Relaxed structures from a DFT study of these cases:
- bis(ethylbenzene)molybdenum adsorbed on a full inhibitor layer of acetylacetone (enol) (bound by Hacac → C5H7O2* + ½ H2; 3.3 per nm²) on bare Mo(110)
- the reaction [C5H7O2]* + Mo(PhEt)2 → [C5H7O2]Mo(PhEt)* + PhEt (Mo(PhEt)2 = bis(ethylbenzene)molybdenum) at a full inhibitor layer of acetylacetone (enol) (bound by Hacac → C5H7O2* + ½ H2; 3.3 per nm²) on bare Mo(110)
- the reaction Mo(PhEt)2 → C16H19Mo* + H* (by C-H scission; Mo(PhEt)2 = bis(ethylbenzene)molybdenum) at a full inhibitor layer of acetylacetone (enol) (bound by Hacac → C5H7O2* + ½ H2; 3.3 per nm²) on bare Mo(110)
- the reaction Mo(PhEt)2 → Mo(PhEt)* + PhEt* (Mo(PhEt)2 = bis(ethylbenzene)molybdenum) at a full inhibitor layer of acetylacetone (enol) (bound by Hacac → C5H7O2* + ½ H2; 3.3 per nm²) on bare Mo(110)
- bis(ethylbenzene)molybdenum adsorbed on a full inhibitor layer of acetylacetone (enol) (bound by Hacac → C5H7O2* + ½ H2; 3.3 per nm²), less one molecule per cell, on bare Mo(110)
- the reaction Mo(PhEt)2 → C16H19Mo* + H* (by C-H scission; Mo(PhEt)2 = bis(ethylbenzene)molybdenum) at a full inhibitor layer of acetylacetone (enol) (bound by Hacac → C5H7O2* + ½ H2; 3.3 per nm²), less one molecule per cell, on bare Mo(110)
- the reaction [C5H7O2]* + Mo(PhEt)2 → [C5H7O2]Mo(PhEt)* + PhEt (Mo(PhEt)2 = bis(ethylbenzene)molybdenum) at a full inhibitor layer of acetylacetone (enol) (bound by Hacac → C5H7O2* + ½ H2; 3.3 per nm²), less one molecule per cell, on bare Mo(110)
- the reaction Mo(PhEt)2 → Mo(PhEt)* + PhEt* (Mo(PhEt)2 = bis(ethylbenzene)molybdenum) at a full inhibitor layer of acetylacetone (enol) (bound by Hacac → C5H7O2* + ½ H2; 3.3 per nm²), less one molecule per cell, on bare Mo(110)

They can include metastable forms and reference structures, such as a clean host or a free molecule. Learned potentials proposed many of the starting structures, and made any amorphous part.

A slab (C41H55Mo89O10), relaxed in r2SCAN+rVV10 with the first 44 atoms held:
195
Lattice="12.9631 0 0 -6.1003 11.8623 0 0 0 30" pbc="T T F"
Mo 6.482 0 6
Mo 9.15 0.539 6
Mo 11.819 1.078 6
Mo 1.525 1.618 6
Mo 4.194 2.157 6
Mo 6.863 2.696 6
Mo 9.532 3.235 6
Mo -0.762 3.774 6
Mo 1.906 4.314 6
Mo 4.575 4.853 6
Mo 7.244 5.392 6
Mo -3.05 5.931 6
Mo -0.381 6.47 6
Mo 2.288 7.01 6
Mo 4.957 7.549 6
Mo 7.625 8.088 6
Mo -2.669 8.627 6
Mo 0 9.166 6
Mo 2.669 9.706 6
Mo 5.338 10.245 6
Mo -4.957 10.784 6
Mo -2.288 11.323 6
Mo 0 0 8.223
Mo 2.669 0.539 8.223
Mo 5.338 1.078 8.223
Mo 8.007 1.618 8.223
Mo 10.676 2.157 8.223
Mo 0.381 2.696 8.223
Mo 3.05 3.235 8.223
Mo 5.719 3.774 8.223
Mo 8.388 4.314 8.223
Mo -1.906 4.853 8.223
Mo 0.763 5.392 8.223
Mo 3.431 5.931 8.223
Mo 6.1 6.47 8.223
Mo 8.769 7.01 8.223
Mo -1.525 7.549 8.223
Mo 1.144 8.088 8.223
Mo 3.813 8.627 8.223
Mo 6.482 9.166 8.223
Mo -3.813 9.706 8.223
Mo -1.144 10.245 8.223
Mo 1.525 10.784 8.223
Mo 4.194 11.323 8.223
Mo 9.147 0.518 10.416
Mo 11.807 1.068 10.424
Mo 6.869 2.676 10.412
Mo 9.524 3.275 10.444
Mo -0.752 3.769 10.435
Mo 1.896 4.33 10.377
Mo 7.256 5.389 10.445
Mo 7.655 8.076 10.389
Mo -2.69 8.658 10.408
Mo 1.542 1.6 10.466
Mo 4.207 2.143 10.501
Mo 4.585 4.853 10.508
Mo -3.031 5.95 10.476
Mo -0.381 6.489 10.483
Mo 2.283 7.029 10.513
Mo 4.963 7.543 10.454
Mo -0.009 9.176 10.494
Mo 2.672 9.697 10.518
Mo 5.356 10.233 10.458
Mo -4.957 10.797 10.508
Mo -2.293 11.318 10.451
Mo 0.389 11.849 10.47
Mo 12.88 0.097 12.611
Mo 5.25 1.107 12.603
Mo 8.045 1.634 12.624
Mo 10.685 2.138 12.565
Mo 0.396 2.789 12.569
Mo 2.904 3.241 12.641
Mo 8.379 4.301 12.616
Mo 0.771 5.429 12.648
Mo 3.527 5.827 12.62
Mo 6.171 6.543 12.642
Mo 8.826 6.941 12.612
Mo -1.583 7.694 12.63
Mo 6.479 9.051 12.593
Mo 1.492 10.841 12.633
Mo 5.907 3.758 12.73
Mo 1.146 8.049 12.732
Mo 3.819 8.665 12.665
Mo -3.833 9.775 12.66
Mo -1.156 10.283 12.653
Mo 4.177 11.317 12.666
Mo 2.583 0.565 12.78
Mo -1.686 4.847 12.767
O 8.77 0.05 14.149
O 9.689 5.47 14.092
O 5.21 2.429 14.24
O -1.395 3.185 14.163
O 4.88 6.371 14.243
O 5.639 11.226 14.215
O 1.224 0.335 14.339
O 0.835 6.523 14.338
O 0.296 10.128 14.317
O 2.563 8.509 14.402
C 7.574 9.791 14.423
C 3.78 4.295 14.503
C 5.129 4.984 14.505
C 9.283 2.401 14.56
C 3.896 2.83 14.59
C -0.451 5.934 14.604
C -2.892 6.771 14.564
C 6.066 9.947 14.558
C 8.349 1.278 14.711
C 10.727 2.18 14.694
C -1.452 7.03 14.682
C -4.481 10.929 14.738
H 8.864 3.334 14.964
H 7.866 8.938 15.026
H 3.042 4.721 15.196
H -1.222 7.766 15.458
H 6.527 0.607 15.604
H 8.172 7.086 15.569
C 0.244 9.835 15.589
H -1.853 9.926 15.625
H -0.622 1.237 15.737
H 6.871 5.363 15.723
C 2.297 8.431 15.676
H 3.68 1.092 15.759
C 3.429 2.147 15.837
H 0.388 4.281 15.751
C 5.911 4.846 15.794
C 9.246 7.155 15.76
C 7.437 1.135 15.879
C 11.298 1.511 15.898
C -0.328 5.099 15.866
C 5.49 9.514 15.874
H 4.405 9.63 15.869
H 2.351 2.236 15.974
H 6.104 3.797 16.014
H 3.998 7.185 16.029
H 10.733 0.612 16.143
H -1.293 4.673 16.142
H -3.473 8.166 16.08
H 5.739 8.475 16.089
C 1.219 9.1 16.245
C -4.107 10.945 16.207
H 7.155 2.119 16.251
C -1.018 10.23 16.264
H -1.08 11.319 16.349
C 3.08 7.483 16.524
H -3.275 11.593 16.45
H 5.335 5.272 16.628
H 9.49 6.483 16.591
H -3.892 9.949 16.587
H 7.939 0.586 16.688
H 11.238 2.205 16.748
H 3.944 2.558 16.717
H 0.006 5.758 16.679
H 2.472 6.583 16.677
H 5.883 10.15 16.679
H -4.983 11.325 16.749
H 9.009 4.373 17.131
H 1.052 8.923 17.301
H -1.126 9.787 17.253
H 3.292 7.913 17.504
H 6.924 6.575 17.656
H 8.919 2.799 17.921
C 9.02 3.871 18.101
H 7.302 8.988 18.166
H 6.931 4.247 18.499
H 4.226 5.943 18.499
C 7.524 6.856 18.514
H 9.997 4.05 18.557
C 7.738 8.228 18.804
H 2.066 4.766 18.902
C 7.893 4.388 18.999
C 8.067 5.841 19.344
H 4.478 4.536 19.515
C 4.016 5.527 19.488
H 2.024 6.384 19.612
H 4.111 8.267 19.569
C 2.503 5.404 19.674
H 7.861 3.804 19.924
C 8.495 8.6 19.939
H -4.323 9.648 20.175
C 4.597 7.815 20.427
C 8.817 6.23 20.486
C 4.659 6.398 20.53
H 2.261 4.977 20.649
Mo 6.78 7.242 20.614
C 9.027 7.6 20.788
H 9.218 5.465 21.142
H 5.129 9.722 21.322
C 5.18 8.644 21.42
C 5.324 5.831 21.649
H 5.395 4.752 21.731
H -3.373 7.88 21.67
C 5.837 8.063 22.531
C 5.917 6.654 22.641
H 6.3 8.695 23.279
H 6.433 6.203 23.48

A slab (C41H55Mo89O10), relaxed in r2SCAN+rVV10 with the first 44 atoms held:
195
Lattice="12.9631 0 0 -6.1003 11.8623 0 0 0 30" pbc="T T F"
Mo 6.482 0 6
Mo 9.15 0.539 6
Mo 11.819 1.078 6
Mo 1.525 1.618 6
Mo 4.194 2.157 6
Mo 6.863 2.696 6
Mo 9.532 3.235 6
Mo -0.762 3.774 6
Mo 1.906 4.314 6
Mo 4.575 4.853 6
Mo 7.244 5.392 6
Mo -3.05 5.931 6
Mo -0.381 6.47 6
Mo 2.288 7.01 6
Mo 4.957 7.549 6
Mo 7.625 8.088 6
Mo -2.669 8.627 6
Mo 0 9.166 6
Mo 2.669 9.706 6
Mo 5.338 10.245 6
Mo -4.957 10.784 6
Mo -2.288 11.323 6
Mo 0 0 8.223
Mo 2.669 0.539 8.223
Mo 5.338 1.078 8.223
Mo 8.007 1.618 8.223
Mo 10.676 2.157 8.223
Mo 0.381 2.696 8.223
Mo 3.05 3.235 8.223
Mo 5.719 3.774 8.223
Mo 8.388 4.314 8.223
Mo -1.906 4.853 8.223
Mo 0.763 5.392 8.223
Mo 3.431 5.931 8.223
Mo 6.1 6.47 8.223
Mo 8.769 7.01 8.223
Mo -1.525 7.549 8.223
Mo 1.144 8.088 8.223
Mo 3.813 8.627 8.223
Mo 6.482 9.166 8.223
Mo -3.813 9.706 8.223
Mo -1.144 10.245 8.223
Mo 1.525 10.784 8.223
Mo 4.194 11.323 8.223
Mo 9.148 0.519 10.413
Mo 11.809 1.066 10.422
Mo 6.867 2.675 10.414
Mo 9.524 3.273 10.442
Mo -0.749 3.769 10.433
Mo 1.896 4.331 10.378
Mo 7.254 5.386 10.445
Mo 7.653 8.074 10.388
Mo -2.69 8.655 10.406
Mo 1.544 1.6 10.464
Mo 4.209 2.144 10.501
Mo 4.584 4.852 10.509
Mo -3.03 5.949 10.473
Mo -0.378 6.492 10.486
Mo 2.286 7.029 10.515
Mo 4.961 7.542 10.455
Mo -0.011 9.176 10.496
Mo 2.668 9.696 10.521
Mo 5.355 10.231 10.459
Mo -4.958 10.796 10.507
Mo -2.293 11.319 10.451
Mo 0.389 11.852 10.468
Mo 12.889 0.098 12.613
Mo 5.252 1.102 12.612
Mo 8.045 1.635 12.63
Mo 10.688 2.131 12.559
Mo 0.394 2.788 12.568
Mo 2.903 3.242 12.641
Mo 8.376 4.299 12.614
Mo 3.524 5.829 12.62
Mo 6.168 6.539 12.643
Mo 8.823 6.942 12.604
Mo -1.593 7.683 12.634
Mo 6.475 9.047 12.591
Mo -1.157 10.284 12.648
Mo 1.501 10.849 12.618
Mo 5.907 3.754 12.739
Mo 0.775 5.442 12.65
Mo 3.815 8.667 12.675
Mo -3.83 9.768 12.656
Mo 4.179 11.313 12.669
Mo 2.586 0.568 12.771
Mo -1.683 4.845 12.758
Mo 1.13 8.062 12.757
O -1.376 3.177 14.146
O 9.684 5.441 14.076
O 8.771 0.05 14.155
O 4.876 6.371 14.242
O 0.366 9.966 14.246
O 5.647 11.223 14.212
O 1.245 0.313 14.34
O 5.2 2.423 14.251
O 0.813 6.532 14.346
O 2.624 8.441 14.429
C 7.575 9.774 14.417
C 3.778 4.299 14.502
C 5.128 4.986 14.512
C 9.303 2.4 14.557
C 3.888 2.834 14.595
C -0.469 5.927 14.598
C -2.918 6.74 14.563
C 6.068 9.943 14.556
C 8.365 1.284 14.717
C 10.746 2.17 14.683
C -1.481 7.012 14.691
C -4.463 10.9 14.724
H 8.894 3.334 14.97
H 7.86 8.917 15.016
H 3.038 4.729 15.19
H 8.122 7.026 15.52
H -1.255 7.742 15.476
C 0.325 9.81 15.554
H 6.565 0.621 15.666
H -0.6 1.247 15.741
H 0.387 4.266 15.722
H 6.872 5.344 15.739
C 9.189 7.09 15.749
C 2.354 8.39 15.703
H 3.597 1.098 15.761
C 3.4 2.162 15.839
C 5.899 4.854 15.81
C -0.331 5.081 15.85
H -1.765 9.736 15.792
C 7.476 1.163 15.905
C 11.315 1.509 15.892
C 5.504 9.518 15.879
H 4.419 9.637 15.89
H -1.103 11.342 15.877
H 2.327 2.3 15.98
H 6.064 3.804 16.046
H 10.758 0.604 16.132
H -1.292 4.649 16.133
H 4.05 7.158 16.104
H -3.547 8.092 16.108
H 5.753 8.479 16.096
C -0.916 10.309 16.185
C -4.057 10.896 16.183
H 7.195 2.155 16.254
C 1.283 9.099 16.251
H -3.179 11.488 16.41
H 5.334 5.31 16.635
H 9.41 6.39 16.566
C 3.115 7.444 16.572
H -3.899 9.886 16.556
H 7.999 0.641 16.718
H 11.239 2.202 16.742
H 3.935 2.548 16.718
H 0.013 5.737 16.659
H 2.513 6.535 16.696
H 5.915 10.157 16.673
H -4.894 11.327 16.749
H 1.123 8.993 17.317
H -0.896 10.238 17.272
H 3.293 7.863 17.565
H 7.287 6.885 17.699
H -2.153 8.1 17.931
H 8.4 4.766 18.013
H -1.734 5.723 18.426
H 6.103 3.876 18.562
H 7.332 2.612 18.704
H 6.433 9.024 18.654
H -3.099 10.279 18.734
H 0.49 6.859 18.752
C 7.216 7.004 18.774
C -2.312 8.269 18.992
C 6.986 3.56 19.12
C 8.084 4.623 19.052
H 0.613 5.122 19.051
C 6.725 8.217 19.315
C -1.364 5.955 19.429
C 0.163 6.05 19.41
C -2.842 9.502 19.445
H 8.963 4.277 19.605
C 7.627 5.938 19.618
C -1.992 7.23 19.907
H -1.674 5.132 20.081
H 6.681 3.385 20.154
Mo 8.784 7.826 20.233
H 0.552 6.257 20.409
C 6.63 8.376 20.719
C -3.059 9.712 20.829
C 7.524 6.112 21.025
H 6.267 9.306 21.138
H -3.483 10.646 21.177
C -2.204 7.46 21.293
C 7.025 7.318 21.575
H 7.844 5.311 21.683
C -2.733 8.69 21.754
H -1.977 6.67 22.001
H 6.963 7.438 22.65
H -2.913 8.838 22.812

A slab (C25H35Mo88O10), relaxed in r2SCAN+rVV10 with the first 44 atoms held:
158
Lattice="12.9631 0 0 -6.1003 11.8623 0 0 0 25" pbc="T T F"
Mo 6.482 0 6
Mo 9.15 0.539 6
Mo 11.819 1.078 6
Mo 1.525 1.618 6
Mo 4.194 2.157 6
Mo 6.863 2.696 6
Mo 9.532 3.235 6
Mo -0.762 3.774 6
Mo 1.906 4.314 6
Mo 4.575 4.853 6
Mo 7.244 5.392 6
Mo -3.05 5.931 6
Mo -0.381 6.47 6
Mo 2.288 7.01 6
Mo 4.957 7.549 6
Mo 7.625 8.088 6
Mo -2.669 8.627 6
Mo 0 9.166 6
Mo 2.669 9.706 6
Mo 5.338 10.245 6
Mo -4.957 10.784 6
Mo -2.288 11.323 6
Mo 0 0 8.223
Mo 2.669 0.539 8.223
Mo 5.338 1.078 8.223
Mo 8.007 1.618 8.223
Mo 10.676 2.157 8.223
Mo 0.381 2.696 8.223
Mo 3.05 3.235 8.223
Mo 5.719 3.774 8.223
Mo 8.388 4.314 8.223
Mo -1.906 4.853 8.223
Mo 0.763 5.392 8.223
Mo 3.431 5.931 8.223
Mo 6.1 6.47 8.223
Mo 8.769 7.01 8.223
Mo -1.525 7.549 8.223
Mo 1.144 8.088 8.223
Mo 3.813 8.627 8.223
Mo 6.482 9.166 8.223
Mo -3.813 9.706 8.223
Mo -1.144 10.245 8.223
Mo 1.525 10.784 8.223
Mo 4.194 11.323 8.223
Mo 9.147 0.518 10.415
Mo 11.807 1.068 10.423
Mo 6.868 2.675 10.413
Mo 9.523 3.275 10.442
Mo -0.751 3.769 10.434
Mo 1.895 4.33 10.377
Mo 7.256 5.388 10.445
Mo 7.654 8.075 10.388
Mo -2.689 8.657 10.408
Mo 1.542 1.6 10.465
Mo 4.208 2.144 10.5
Mo 4.585 4.854 10.507
Mo -3.03 5.949 10.475
Mo -0.381 6.489 10.484
Mo 2.282 7.029 10.514
Mo 4.961 7.542 10.455
Mo -0.009 9.177 10.494
Mo 2.672 9.697 10.518
Mo 5.356 10.233 10.458
Mo -4.957 10.797 10.507
Mo -2.293 11.319 10.451
Mo 0.39 11.85 10.471
Mo 12.883 0.095 12.612
Mo 5.251 1.107 12.604
Mo 8.047 1.634 12.627
Mo 10.686 2.135 12.562
Mo 0.394 2.789 12.569
Mo 2.904 3.243 12.639
Mo 8.377 4.299 12.614
Mo 3.525 5.827 12.621
Mo 6.17 6.541 12.644
Mo 8.828 6.94 12.612
Mo -1.586 7.695 12.633
Mo 6.48 9.049 12.589
Mo 1.493 10.842 12.633
Mo 5.908 3.759 12.734
Mo 0.772 5.431 12.652
Mo 1.144 8.052 12.733
Mo 3.817 8.664 12.667
Mo -3.828 9.772 12.656
Mo -1.155 10.285 12.654
Mo 4.179 11.317 12.667
Mo 2.583 0.569 12.773
Mo -1.687 4.849 12.764
O 8.772 0.051 14.149
O 9.68 5.464 14.081
O 5.215 2.426 14.242
O -1.387 3.181 14.156
O 4.873 6.37 14.24
O 5.646 11.215 14.214
O 1.231 0.322 14.336
O 0.816 6.532 14.338
O 0.305 10.125 14.316
O 2.566 8.501 14.407
C 7.581 9.778 14.416
C 3.782 4.292 14.504
C 5.13 4.986 14.515
C 9.292 2.399 14.564
C 3.902 2.828 14.587
C -0.468 5.935 14.603
C -2.916 6.755 14.581
C 6.072 9.936 14.555
C 8.357 1.279 14.716
C 10.736 2.172 14.687
C -1.477 7.025 14.689
C -4.477 10.916 14.737
H 8.881 3.332 14.976
H 7.875 8.924 15.015
H 3.041 4.714 15.194
H -1.246 7.764 15.462
H 6.531 0.629 15.619
H 8.139 7.068 15.577
C 0.253 9.836 15.589
H -1.844 9.919 15.634
H 3.645 1.07 15.715
H -0.607 1.244 15.735
H 0.386 4.284 15.741
C 2.302 8.425 15.682
C 3.421 2.128 15.819
C 5.898 4.86 15.816
H 6.858 5.375 15.753
C 9.211 7.103 15.785
C 7.451 1.141 15.89
C 11.308 1.504 15.891
C -0.335 5.096 15.861
C 5.504 9.495 15.872
H 4.422 9.631 15.879
H 2.346 2.24 15.96
H 6.085 3.813 16.044
H 3.994 7.172 16.028
H 10.753 0.597 16.128
H -1.296 4.662 16.137
H 5.736 8.448 16.064
H -3.488 8.093 16.153
C 1.226 9.102 16.248
C -4.105 10.927 16.205
H 7.189 2.127 16.271
C -1.006 10.239 16.261
H -1.073 11.33 16.323
C 3.083 7.477 16.53
H -3.264 11.562 16.453
H 5.317 5.296 16.64
H 9.428 6.379 16.581
H -3.907 9.927 16.582
H 7.952 0.58 16.689
H 11.234 2.191 16.745
H 3.948 2.507 16.705
H -0.003 5.754 16.675
H 2.471 6.581 16.685
H 5.92 10.106 16.683
H -4.976 11.319 16.746
H 1.059 8.932 17.305
H -1.105 9.819 17.261
H 3.306 7.904 17.51

A slab (C41H55Mo89O10), relaxed in r2SCAN+rVV10 with the first 44 atoms held:
195
Lattice="12.9631 0 0 -6.1003 11.8623 0 0 0 30" pbc="T T F"
Mo 6.482 0 6
Mo 9.15 0.539 6
Mo 11.819 1.078 6
Mo 1.525 1.618 6
Mo 4.194 2.157 6
Mo 6.863 2.696 6
Mo 9.532 3.235 6
Mo -0.762 3.774 6
Mo 1.906 4.314 6
Mo 4.575 4.853 6
Mo 7.244 5.392 6
Mo -3.05 5.931 6
Mo -0.381 6.47 6
Mo 2.288 7.01 6
Mo 4.957 7.549 6
Mo 7.625 8.088 6
Mo -2.669 8.627 6
Mo 0 9.166 6
Mo 2.669 9.706 6
Mo 5.338 10.245 6
Mo -4.957 10.784 6
Mo -2.288 11.323 6
Mo 0 0 8.223
Mo 2.669 0.539 8.223
Mo 5.338 1.078 8.223
Mo 8.007 1.618 8.223
Mo 10.676 2.157 8.223
Mo 0.381 2.696 8.223
Mo 3.05 3.235 8.223
Mo 5.719 3.774 8.223
Mo 8.388 4.314 8.223
Mo -1.906 4.853 8.223
Mo 0.763 5.392 8.223
Mo 3.431 5.931 8.223
Mo 6.1 6.47 8.223
Mo 8.769 7.01 8.223
Mo -1.525 7.549 8.223
Mo 1.144 8.088 8.223
Mo 3.813 8.627 8.223
Mo 6.482 9.166 8.223
Mo -3.813 9.706 8.223
Mo -1.144 10.245 8.223
Mo 1.525 10.784 8.223
Mo 4.194 11.323 8.223
Mo 9.144 0.527 10.445
Mo 11.807 1.069 10.436
Mo 6.86 2.668 10.371
Mo 9.543 3.277 10.435
Mo 1.903 4.291 10.441
Mo -0.387 6.448 10.431
Mo 4.951 7.543 10.443
Mo 7.67 8.068 10.419
Mo -2.682 8.636 10.438
Mo -2.321 11.308 10.443
Mo 0.361 11.85 10.441
Mo 1.535 1.62 10.462
Mo 4.223 2.177 10.478
Mo -0.779 3.764 10.454
Mo 4.556 4.839 10.516
Mo 7.249 5.407 10.464
Mo -3.026 5.928 10.459
Mo 2.27 7.026 10.481
Mo 0.006 9.203 10.482
Mo 2.683 9.721 10.522
Mo 5.349 10.238 10.462
Mo -4.974 10.771 10.471
Mo 8.045 1.591 12.49
Mo 8.297 4.307 12.545
Mo -1.516 7.586 12.536
Mo -0.008 0.035 12.638
Mo 2.731 0.565 12.56
Mo 5.252 1.065 12.587
Mo 0.409 2.671 12.574
Mo 0.67 5.43 12.619
Mo 3.44 5.886 12.574
Mo 6.07 6.516 12.646
Mo 1.151 8.066 12.602
Mo 3.803 8.63 12.65
Mo 6.431 8.975 12.59
Mo -1.111 10.265 12.646
Mo 10.646 2.103 12.656
Mo 5.871 3.722 12.672
Mo 8.889 7.021 12.741
Mo 4.222 11.329 12.709
Mo -3.83 9.7 12.776
Mo 1.58 10.863 12.809
Mo -1.89 4.757 12.928
Mo 2.924 3.194 12.963
H 2.214 4.942 13.679
O -4.57 11.508 14.024
O -0.008 6.895 14.055
O 5.713 2.215 14.235
O 9.316 5.236 14.153
O 4.825 6.005 14.242
O 5.758 11.125 14.217
O 2.507 8.272 14.348
O 0.256 9.993 14.353
O 2.885 11.349 14.435
H 0.431 2.033 14.495
C 9.075 1.965 14.529
O 11.145 3.199 14.466
C -2.421 7.168 14.511
C 5.242 4.683 14.558
C -1.231 6.191 14.559
C 7.421 9.401 14.576
C 6.01 9.817 14.622
C 8.328 0.697 14.666
C 1.42 2.541 14.717
C 10.511 2.03 14.801
C 4.483 2.407 14.818
C 4.085 3.768 14.82
C 9.261 6.525 14.789
C -4.393 10.309 14.786
H 8.503 2.821 14.906
H 1.951 1.656 15.052
H -2.289 8.072 15.106
H 7.555 8.487 15.143
H 7.161 5.107 15.437
H 4.42 0.426 15.582
H 3.406 4.079 15.608
C 2.26 8.19 15.626
C 0.194 9.574 15.591
H -1.854 10.081 15.618
H 6.556 0.052 15.749
H 1.503 4.471 15.736
C 6.206 4.689 15.723
H 4.178 9.66 15.747
H 12.143 1.06 15.791
C 7.459 0.629 15.896
C 4.229 1.44 15.924
C 1.12 3.464 15.918
H 3.916 6.862 15.922
C 5.24 9.44 15.853
C 11.098 1.308 15.966
H 0.037 3.555 15.978
C -0.996 5.851 16.017
H 6.384 3.671 16.071
H 5.379 8.383 16.071
H 10.558 0.384 16.16
H 7.174 1.627 16.219
H 0.042 5.606 16.21
C 8.726 6.599 16.198
C 1.187 8.839 16.213
C -4.119 10.584 16.238
H 3.23 1.507 16.334
H -1.617 4.999 16.302
H 7.657 6.786 16.275
C -1.062 9.868 16.334
H -3.326 11.305 16.402
C 3.04 7.219 16.452
H 5.791 5.268 16.562
H 2.387 6.36 16.648
H 8.045 0.156 16.694
H 4.922 1.67 16.744
H 8.943 5.669 16.734
H -1.26 6.704 16.656
H -3.72 7.406 16.722
H 5.616 10.021 16.707
H -5.033 10.982 16.696
H 11.033 1.959 16.849
H -3.87 9.658 16.758
H -1.362 9.032 16.969
H -0.938 10.741 16.985
H 0.382 1.22 17.31
C 1.638 2.982 17.256
H 1.017 8.617 17.26
H 3.313 7.644 17.421
H 3.003 4.637 17.594
C 1.167 1.764 17.816
C 2.64 3.69 17.974
H 0.481 6.684 18.289
H -1.394 5.004 18.464
C 1.727 1.23 19.004
C 3.208 3.168 19.165
C -0.895 4.627 19.348
H 1.36 0.289 19.399
H 10.897 2.8 19.427
C 0.499 6.743 19.38
H -0.184 8.812 19.439
Mo 0.963 3.311 19.468
H -1.483 7.615 19.534
C 2.762 1.926 19.674
H 3.982 3.723 19.682
H 1.525 6.994 19.668
C -0.461 7.838 19.85
C -1.281 3.379 19.898
C 0.141 5.398 19.943
H 3.185 1.528 20.588
H -0.461 7.918 20.938
C -0.623 2.879 21.044
C 0.789 4.889 21.096
H -0.896 1.911 21.45
H 1.595 5.458 21.548
C 0.424 3.629 21.639
H 0.944 3.241 22.507
